Relaxed structures: R-3m BaGeF6(10-10) on Pbca HfO2(010)

1 cell of BaGeF6(10-10) on 2 of HfO2(010), with [1-210] along [10-1]; the film is strained by +3.5% and −1.1% in the plane and −0.2% along its normal. The learned potential PET-MAD placed the film on the substrate, for up to three pairs of terminations. DFT then relaxed up to 6 Å on each side of the interface, with the rest of the substrate held and the rest of the film rigid, and the same atoms of each slab alone.

The interface (9 Ba, 54 F, 9 Ge, 32 Hf and 64 O atoms), relaxed in r2SCAN+rVV10:
168
Lattice="5.037 5.2138 0 -5.037 5.2138 0 0 0 53.76" pbc="T T F"
O -2.98 3.417 7.04
O 2.057 3.417 7.04
O -0.464 4.408 7.043
O -0.464 9.621 7.043
Hf -1.346 2.945 8.048
Hf -3.865 4.876 8.047
Hf 1.172 4.876 8.047
Hf -1.346 8.159 8.048
O -0.033 1.41 8.856
O -2.551 6.411 8.856
O 2.486 6.411 8.856
O -0.033 6.624 8.856
O -2.48 3.921 9.469
O 0.038 3.901 9.469
O 2.557 3.921 9.469
O 0.038 9.114 9.469
Hf 1.271 2.375 10.304
Hf -1.247 5.445 10.304
Hf 3.79 5.445 10.304
Hf 1.271 7.589 10.304
O 0.634 0.657 11.247
O -1.885 1.951 11.248
O 0.634 5.871 11.247
O -1.885 7.165 11.248
O 0.655 3.249 12.062
O -1.864 4.573 12.062
O 3.173 4.573 12.062
O 0.655 8.463 12.062
Hf -1.23 2.79 13.003
Hf -3.749 5.031 13.003
Hf 1.288 5.031 13.003
Hf -1.23 8.004 13.003
O -0.012 1.242 13.917
O -0.012 6.456 13.917
O -2.531 6.579 13.917
O 2.506 6.579 13.917
O -2.506 3.849 14.386
O 2.531 3.849 14.386
O 0.012 3.972 14.386
O 0.012 9.185 14.386
Hf 1.23 2.424 15.3
Hf -1.288 5.397 15.3
Hf 3.749 5.397 15.3
Hf 1.23 7.638 15.3
O -0.662 1.962 16.234
O -3.181 5.859 16.234
O 1.856 5.859 16.234
O -0.662 7.176 16.234
O 1.856 3.252 17.053
O -0.662 4.569 17.053
O 4.375 4.569 17.053
O 1.856 8.466 17.053
Hf -1.288 2.79 17.987
Hf -3.807 5.031 17.987
Hf 1.23 5.031 17.987
Hf -1.288 8.004 17.987
O 0.012 1.365 18.901
O -2.506 6.456 18.901
O 2.531 6.456 18.901
O 0.012 6.579 18.901
O -0.012 3.849 19.37
O -2.531 3.972 19.37
O 2.506 3.972 19.37
O -0.012 9.063 19.37
Hf 1.288 2.424 20.284
Hf -1.23 5.397 20.284
Hf 3.807 5.397 20.284
Hf 1.288 7.638 20.284
O -1.841 1.977 21.2
O -4.37 5.849 21.216
O 0.657 5.858 21.222
O -1.871 7.17 21.236
O 0.635 3.265 22.021
O -1.874 4.573 22.046
O 3.163 4.551 22.029
O 0.651 8.467 22.049
Hf -1.238 2.838 22.971
Hf -3.754 5.011 22.978
Hf 1.27 4.975 22.977
Hf -1.251 8.025 22.988
O 0.03 1.31 23.806
O 0.024 6.478 23.849
O 2.535 6.559 23.751
O -2.487 6.508 23.899
O 2.496 3.802 24.376
O -0.012 3.983 24.421
O -0.017 9.24 24.39
O -2.525 3.822 24.452
Hf 3.688 5.534 25.153
Hf 1.191 7.527 25.208
Hf 1.195 2.267 25.32
Hf -1.274 5.498 25.307
O 2.067 6.083 26.161
O -0.487 7.129 26.243
O -0.394 1.592 26.279
O -2.888 6.037 26.365
F 1.564 3.563 27.058
F -0.812 4.408 27.279
F 0.828 5.934 28.393
Ge 0.556 4.207 28.516
Ba -1.819 6.863 28.61
F 0.246 2.494 28.886
F 2.193 8.143 29.172
F 2.112 4.087 29.406
F -0.296 8.845 29.556
F -0.529 4.632 29.901
F -3.554 5.291 29.933
Ba 3.673 6.186 30.511
Ge 1.238 8.813 30.511
F 0.902 7.112 31.086
F -2.117 7.173 31.274
F -2.298 3.571 31.5
F 0.464 2.537 31.891
F 0.321 9.53 31.896
F 2.147 4.38 32.002
Ge 2.069 2.699 32.68
Ba -0.478 5.264 32.666
F 3.68 6.282 33.325
F -3.045 6.241 33.4
F -1.349 8.082 33.404
F -2.08 3.487 34.042
F 1.264 6.866 34.039
F 1.273 3.449 34.116
Ge 2.896 7.037 34.769
Ba 0.379 9.642 34.771
F -0.517 5.413 35.42
F -0.509 1.999 35.499
F 2.832 5.372 35.495
F -2.934 5.997 36.134
F -1.24 7.832 36.138
F 2.112 7.794 36.212
Ba 1.218 3.559 36.866
Ge -1.301 6.168 36.864
F 0.322 9.758 37.516
F -1.366 4.503 37.591
F 0.331 6.344 37.595
F -0.401 1.75 38.233
F 2.943 5.128 38.23
F -2.085 6.925 38.307
Ge 4.575 5.299 38.96
Ba 2.058 7.904 38.962
F 1.162 3.675 39.611
F -3.867 5.475 39.691
F -0.526 8.848 39.686
F -1.255 4.259 40.325
F 0.438 6.094 40.329
F 3.791 6.056 40.403
Ge 0.374 4.432 41.047
Ba -2.147 7.062 41.091
F 0.278 2.78 41.781
F 2.002 4.576 41.786
F 2.051 7.892 41.845
F -3.586 5.132 42.391
F -0.362 8.599 42.409
F -0.412 5.206 42.486
Ba 3.819 6.108 43.173
Ge 1.244 8.747 43.216
F -2.311 7.209 43.82
F -2.172 3.627 44.022
F 1.099 7.118 44.022
F 0.445 9.602 44.538
F 0.351 2.622 44.585
F 2.15 4.423 44.558
Ba -0.557 5.395 45.149
Ge 2.015 2.761 45.343
F -3.114 6.324 46.022
F -1.368 8.05 45.99
F 1.189 3.618 46.678

The strained slab of R-3m BaGeF6(10-10) alone (9 Ba, 54 F and 9 Ge atoms), relaxed in r2SCAN+rVV10:
72
Lattice="5.037 5.2138 0 -5.037 5.2138 0 0 0 33.6" pbc="T T F"
F 1.266 3.508 7.013
F -1.218 4.305 7.678
F 0.543 6.012 7.692
Ge 0.43 4.354 8.347
Ba -2.026 6.934 8.523
F 0.271 2.689 9.116
F 2.085 4.479 9.127
F 2.026 7.947 9.144
F -0.408 8.697 9.634
F -3.674 5.213 9.659
F -0.297 5.107 9.867
Ba 3.661 6.219 10.512
Ge 1.204 8.796 10.457
F -2.185 7.137 11.178
F -2.24 3.728 11.288
F 0.985 7.192 11.271
F 0.386 9.645 11.825
F 0.438 2.542 11.882
F 2.164 4.345 11.896
Ge 2.065 2.69 12.619
Ba -0.454 5.273 12.59
F -3.041 6.239 13.336
F 3.685 6.281 13.261
F -1.344 8.081 13.34
F -2.076 3.486 13.978
F 1.268 6.865 13.975
F 1.277 3.447 14.052
Ge 2.901 7.035 14.705
Ba 0.383 9.641 14.707
F -0.505 1.998 15.435
F -0.513 5.412 15.356
F 2.836 5.37 15.431
F -2.93 5.996 16.07
F -1.236 7.831 16.073
F 2.116 7.792 16.148
Ba 1.223 3.558 16.802
Ge -1.297 6.166 16.8
F -1.362 4.502 17.527
F 0.335 6.343 17.531
F 0.327 9.757 17.451
F -0.397 1.748 18.169
F 2.947 5.127 18.166
F -2.081 6.923 18.243
Ge 4.58 5.297 18.896
Ba 2.062 7.903 18.898
F 1.166 3.674 19.547
F -3.863 5.474 19.626
F -0.522 8.846 19.622
F -1.251 4.258 20.261
F 0.443 6.093 20.264
F 3.795 6.054 20.339
Ge 0.379 4.431 20.983
Ba -2.143 7.061 21.027
F 0.282 2.778 21.716
F 2.006 4.575 21.722
F 2.055 7.891 21.78
F -3.582 5.131 22.327
F -0.358 8.598 22.345
F -0.408 5.205 22.422
Ba 3.824 6.107 23.108
Ge 1.248 8.746 23.152
F -2.306 7.208 23.756
F -2.168 3.626 23.958
F 1.103 7.117 23.958
F 0.355 2.62 24.52
F 2.154 4.422 24.494
F 0.45 9.601 24.473
Ba -0.553 5.393 25.085
Ge 2.02 2.76 25.279
F -1.364 8.049 25.925
F -3.109 6.323 25.957
F 1.193 3.617 26.614
